Relaxed structures from a DFT study of Au on Ir's site in Ir (Fm-3m)

They can include metastable forms and reference structures, such as a clean host or a free molecule. Learned potentials proposed many of the starting structures, and made any amorphous part.

A periodic cell (AuIr215), relaxed in r2SCAN:
216
Lattice="0 11.5368 11.5368 11.5368 0 11.5368 11.5368 11.5368 0" pbc="T T T"
Au 0 0 0
Ir 1.954 1.954 0
Ir 3.846 3.846 0
Ir 5.768 5.768 0
Ir 7.691 7.691 0
Ir 9.583 9.583 0
Ir 3.85 1.925 1.925
Ir 1.925 3.85 1.925
Ir 5.77 3.847 1.923
Ir 3.847 5.77 1.923
Ir 7.69 5.766 1.923
Ir 5.766 7.69 1.923
Ir 9.611 7.687 1.925
Ir 7.687 9.611 1.925
Ir 1.954 0 1.954
Ir 0 1.954 1.954
Ir 11.537 9.583 1.954
Ir 9.583 11.537 1.954
Ir 3.846 0 3.846
Ir 1.925 1.925 3.85
Ir 5.77 1.923 3.847
Ir 0 3.846 3.846
Ir 3.846 3.846 3.846
Ir 7.691 3.846 3.846
Ir 1.923 5.77 3.847
Ir 5.768 5.768 3.846
Ir 9.613 5.766 3.847
Ir 3.846 7.691 3.846
Ir 7.691 7.691 3.846
Ir 11.537 7.691 3.846
Ir 5.766 9.613 3.847
Ir 9.611 9.611 3.85
Ir 13.462 9.611 3.85
Ir 7.691 11.537 3.846
Ir 11.537 11.537 3.837
Ir 9.611 13.462 3.85
Ir 5.768 0 5.768
Ir 3.847 1.923 5.77
Ir 7.69 1.923 5.766
Ir 1.923 3.847 5.77
Ir 5.768 3.846 5.768
Ir 9.613 3.847 5.766
Ir 0 5.768 5.768
Ir 3.846 5.768 5.768
Ir 7.691 5.768 5.768
Ir 11.537 5.768 5.768
Ir 1.923 7.69 5.766
Ir 5.768 7.691 5.768
Ir 9.613 7.69 5.77
Ir 13.46 7.69 5.77
Ir 3.847 9.613 5.766
Ir 7.69 9.613 5.77
Ir 11.537 9.614 5.77
Ir 15.383 9.613 5.77
Ir 5.768 11.537 5.768
Ir 9.614 11.537 5.77
Ir 13.46 11.537 5.77
Ir 7.69 13.46 5.77
Ir 11.537 13.46 5.77
Ir 9.613 15.383 5.77
Ir 7.691 0 7.691
Ir 5.766 1.923 7.69
Ir 9.611 1.925 7.687
Ir 3.846 3.846 7.691
Ir 7.691 3.846 7.691
Ir 11.537 3.846 7.691
Ir 1.923 5.766 7.69
Ir 5.768 5.768 7.691
Ir 9.613 5.77 7.69
Ir 13.46 5.77 7.69
Ir 0 7.691 7.691
Ir 3.846 7.691 7.691
Ir 7.691 7.691 7.691
Ir 11.537 7.692 7.692
Ir 15.383 7.691 7.691
Ir 1.925 9.611 7.687
Ir 5.77 9.613 7.69
Ir 9.614 9.614 7.691
Ir 13.459 9.614 7.691
Ir 17.303 9.613 7.69
Ir 3.846 11.537 7.691
Ir 7.692 11.537 7.692
Ir 11.537 11.537 7.692
Ir 15.381 11.537 7.692
Ir 5.77 13.46 7.69
Ir 9.614 13.459 7.691
Ir 13.459 13.459 7.691
Ir 7.691 15.383 7.691
Ir 11.537 15.381 7.692
Ir 9.613 17.303 7.69
Ir 9.583 0 9.583
Ir 7.687 1.925 9.611
Ir 11.537 1.954 9.583
Ir 5.766 3.847 9.613
Ir 9.611 3.85 9.611
Ir 13.462 3.85 9.611
Ir 3.847 5.766 9.613
Ir 7.69 5.77 9.613
Ir 11.537 5.77 9.614
Ir 15.383 5.77 9.613
Ir 1.925 7.687 9.611
Ir 5.77 7.69 9.613
Ir 9.614 7.691 9.614
Ir 13.459 7.691 9.614
Ir 17.303 7.69 9.613
Ir 0 9.583 9.583
Ir 3.85 9.611 9.611
Ir 7.691 9.614 9.614
Ir 11.537 9.614 9.614
Ir 15.382 9.614 9.614
Ir 19.224 9.611 9.611
Ir 1.954 11.537 9.583
Ir 5.77 11.537 9.614
Ir 9.614 11.537 9.614
Ir 13.459 11.537 9.614
Ir 17.304 11.537 9.614
Ir 3.85 13.462 9.611
Ir 7.691 13.459 9.614
Ir 11.537 13.459 9.614
Ir 15.382 13.459 9.614
Ir 5.77 15.383 9.613
Ir 9.614 15.382 9.614
Ir 13.459 15.382 9.614
Ir 7.69 17.303 9.613
Ir 11.537 17.304 9.614
Ir 9.611 19.224 9.611
Ir 9.583 1.954 11.537
Ir 7.691 3.846 11.537
Ir 11.537 3.837 11.537
Ir 5.768 5.768 11.537
Ir 9.614 5.77 11.537
Ir 13.46 5.77 11.537
Ir 3.846 7.691 11.537
Ir 7.692 7.692 11.537
Ir 11.537 7.692 11.537
Ir 15.381 7.692 11.537
Ir 1.954 9.583 11.537
Ir 5.77 9.614 11.537
Ir 9.614 9.614 11.537
Ir 13.459 9.614 11.537
Ir 17.304 9.614 11.537
Ir 3.837 11.537 11.537
Ir 7.692 11.537 11.537
Ir 11.537 11.537 11.537
Ir 15.382 11.537 11.537
Ir 19.236 11.537 11.537
Ir 5.77 13.46 11.537
Ir 9.614 13.459 11.537
Ir 13.459 13.459 11.537
Ir 17.304 13.46 11.537
Ir 7.692 15.381 11.537
Ir 11.537 15.382 11.537
Ir 15.381 15.381 11.537
Ir 9.614 17.304 11.537
Ir 13.46 17.304 11.537
Ir 11.537 19.236 11.537
Ir 9.611 3.85 13.462
Ir 7.69 5.77 13.46
Ir 11.537 5.77 13.46
Ir 5.77 7.69 13.46
Ir 9.614 7.691 13.459
Ir 13.459 7.691 13.459
Ir 3.85 9.611 13.462
Ir 7.691 9.614 13.459
Ir 11.537 9.614 13.459
Ir 15.382 9.614 13.459
Ir 5.77 11.537 13.46
Ir 9.614 11.537 13.459
Ir 13.459 11.537 13.459
Ir 17.304 11.537 13.46
Ir 7.691 13.459 13.459
Ir 11.537 13.459 13.459
Ir 15.382 13.459 13.459
Ir 19.224 13.462 13.462
Ir 9.614 15.382 13.459
Ir 13.459 15.382 13.459
Ir 17.303 15.383 13.46
Ir 11.537 17.304 13.46
Ir 15.383 17.303 13.46
Ir 13.462 19.224 13.462
Ir 9.613 5.77 15.383
Ir 7.691 7.691 15.383
Ir 11.537 7.692 15.381
Ir 5.77 9.613 15.383
Ir 9.614 9.614 15.382
Ir 13.459 9.614 15.382
Ir 7.692 11.537 15.381
Ir 11.537 11.537 15.382
Ir 15.381 11.537 15.381
Ir 9.614 13.459 15.382
Ir 13.459 13.459 15.382
Ir 17.303 13.46 15.383
Ir 11.537 15.381 15.381
Ir 15.383 15.383 15.383
Ir 19.227 15.383 15.383
Ir 13.46 17.303 15.383
Ir 17.305 17.305 15.383
Ir 15.383 19.227 15.383
Ir 9.613 7.69 17.303
Ir 7.69 9.613 17.303
Ir 11.537 9.614 17.304
Ir 9.614 11.537 17.304
Ir 13.46 11.537 17.304
Ir 11.537 13.46 17.304
Ir 15.383 13.46 17.303
Ir 13.46 15.383 17.303
Ir 17.305 15.383 17.305
Ir 15.383 17.305 17.305
Ir 19.228 17.305 17.305
Ir 17.305 19.228 17.305
Ir 9.611 9.611 19.224
Ir 11.537 11.537 19.236
Ir 13.462 13.462 19.224
Ir 15.383 15.383 19.227
Ir 17.305 17.305 19.228
Ir 19.227 19.227 19.227
